Relaxed point defects in CaSnTe2 (R-3m)

Each is one defect in a periodic cell, named by the atoms that it adds and removes. Nearby atoms may have rearranged, and its site needn't be the most stable one. Unless it was free, the lattice is the bulk crystal's, which may come from another functional.

One Sn vacancy (Ca16Sn15Te32), relaxed in r2SCAN+rVV10:
63
Lattice="8.9818 -5.1856 -7.4132 0 10.3713 -7.4132 17.9636 10.3713 -7.4132" pbc="T T T"
Te 22.462 12.969 -20.387
Te 20.265 11.7 -16.688
Ca 15.748 9.092 -14.899
Ca 20.179 9.092 -14.898
Ca 17.963 12.931 -14.898
Te 13.466 2.597 -12.973
Te 17.964 2.657 -12.964
Te 11.235 6.487 -12.987
Te 15.714 6.527 -12.997
Te 20.214 6.527 -12.996
Te 24.692 6.487 -12.988
Te 13.51 10.345 -12.998
Te 22.419 10.345 -12.998
Te 8.982 10.363 -12.973
Te 17.964 10.372 -13.009
Te 11.283 14.229 -12.964
Te 15.759 14.243 -12.997
Te 20.169 14.243 -12.997
Te 17.965 18.141 -12.989
Sn 17.964 7.757 -11.172
Sn 15.699 11.678 -11.171
Sn 20.226 11.679 -11.17
Sn 8.982 0.002 -11.12
Sn 15.771 3.796 -11.117
Sn 20.155 3.795 -11.12
Sn 6.718 3.879 -11.067
Sn 11.245 3.878 -11.069
Sn 8.983 7.799 -11.07
Sn 13.475 7.78 -11.12
Sn 11.173 11.758 -11.117
Sn 13.366 15.556 -11.123
Te 8.982 -2.583 -9.252
Te 15.663 1.329 -9.275
Te 17.964 5.194 -9.266
Te 2.254 9.071 -9.251
Te 15.71 9.071 -9.251
Te 8.982 12.899 -9.276
Te 13.48 12.961 -9.267
Te 6.778 1.315 -9.242
Te 11.186 1.315 -9.242
Te 4.528 5.213 -9.243
Te 8.982 5.186 -9.231
Te 13.437 5.213 -9.243
Te 6.732 9.031 -9.242
Te 11.232 9.031 -9.243
Ca 6.73 -1.284 -7.413
Ca 11.234 -1.284 -7.413
Ca 4.491 2.593 -7.414
Ca 13.473 2.594 -7.413
Ca 2.253 6.47 -7.414
Ca 15.711 6.471 -7.413
Ca 4.505 10.372 -7.413
Ca 8.982 10.371 -7.413
Ca 13.459 10.372 -7.413
Ca 8.982 2.627 -7.341
Ca 6.766 6.464 -7.341
Ca 11.199 6.465 -7.342
Te 6.68 3.857 -5.55
Sn 4.491 -2.593 -3.707
Sn 6.786 1.383 -3.707
Sn 4.596 5.184 -3.709
Te 4.483 2.589 -1.854
Ca 0 0.001 0
